Relaxed crystal structures

Ba6N3H2I (P-3m1), relaxed in r2SCAN+rVV10:
{"group": "P-3m1", "cell": {"a": 4.056, "c": 21.938}, "sites": [["Ba", "2c", 0, 0, 0.2401], ["Ba", "2d", "1/3", "2/3", 0.0675], ["Ba", "2d", "1/3", "2/3", 0.6252], ["N", "1a", 0, 0, 0], ["N", "2d", "1/3", "2/3", 0.3078], ["H", "2d", "1/3", "2/3", 0.8462], ["I", "1b", 0, 0, 0.5]]}

BaCaNH (P63mc), relaxed in r2SCAN+rVV10:
{"group": "P6_3mc", "cell": {"a": 3.704, "c": 12.718}, "sites": [["Ca", "2a", 0, 0, 0], ["Ba", "2b", "1/3", "2/3", 0.2186], ["N", "2b", "1/3", "2/3", 0.5967], ["H", "2b", "1/3", "2/3", 0.8798]]}

BaCaNH (R-3m), relaxed in r2SCAN+rVV10:
{"group": "R-3m", "cell": {"a": 3.714, "c": 37.821}, "sites": [["Ba", "6c", 0, 0, 0.1158], ["Ca", "6c", 0, 0, 0.2908], ["N", "6c", 0, 0, 0.4071], ["H", "3a", 0, 0, 0], ["H", "3b", 0, 0, 0.5]]}

KBa2NH2 (R-3m), relaxed in r2SCAN:
{"group": "R-3m", "cell": {"a": 3.926, "c": 30.776}, "sites": [["Ba", "6c", 0, 0, 0.2838], ["K", "3b", 0, 0, 0.5], ["N", "3a", 0, 0, 0], ["H", "6c", 0, 0, 0.113]]}

NaBa2NH2 (R-3m), relaxed in r2SCAN+rVV10:
{"group": "R-3m", "cell": {"a": 3.822, "c": 28.83}, "sites": [["Ba", "6c", 0, 0, 0.2798], ["Na", "3b", 0, 0, 0.5], ["N", "3a", 0, 0, 0], ["H", "6c", 0, 0, 0.1213]]}

Ba2H2Te (P-3m1), relaxed in r2SCAN+rVV10:
{"group": "P-3m1", "cell": {"a": 4.703, "c": 7.816}, "sites": [["Ba", "2d", "1/3", "2/3", 0.2711], ["H", "2d", "1/3", "2/3", 0.6159], ["Te", "1a", 0, 0, 0]]}

BaSrNH (P63mc), relaxed in r2SCAN+rVV10:
{"group": "P6_3mc", "cell": {"a": 3.835, "c": 13.149}, "sites": [["Sr", "2a", 0, 0, 0], ["Ba", "2b", "1/3", "2/3", 0.2199], ["N", "2b", "1/3", "2/3", 0.6052], ["H", "2b", "1/3", "2/3", 0.8749]]}

BaMgNH (R3m), relaxed in r2SCAN:
{"group": "R3m", "cell": {"a": 3.635, "c": 17.977}, "sites": [["Ba", "3a", 0, 0, 0.7615], ["Mg", "3a", 0, 0, 0.2891], ["N", "3a", 0, 0, 0.0014], ["H", "3a", 0, 0, 0.1849]]}

Ba2AsH (P-3m1), relaxed in r2SCAN:
{"group": "P-3m1", "cell": {"a": 4.515, "c": 7.529}, "sites": [["Ba", "2d", "1/3", "2/3", 0.243], ["As", "1a", 0, 0, 0], ["H", "1b", 0, 0, 0.5]]}

Ba4N2HCl (P-3m1), relaxed in r2SCAN+rVV10:
{"group": "P-3m1", "cell": {"a": 3.939, "c": 14.567}, "sites": [["Ba", "2d", "1/3", "2/3", 0.1306], ["Ba", "2d", "1/3", "2/3", 0.6615], ["N", "2c", 0, 0, 0.2353], ["H", "1a", 0, 0, 0], ["Cl", "1b", 0, 0, 0.5]]}
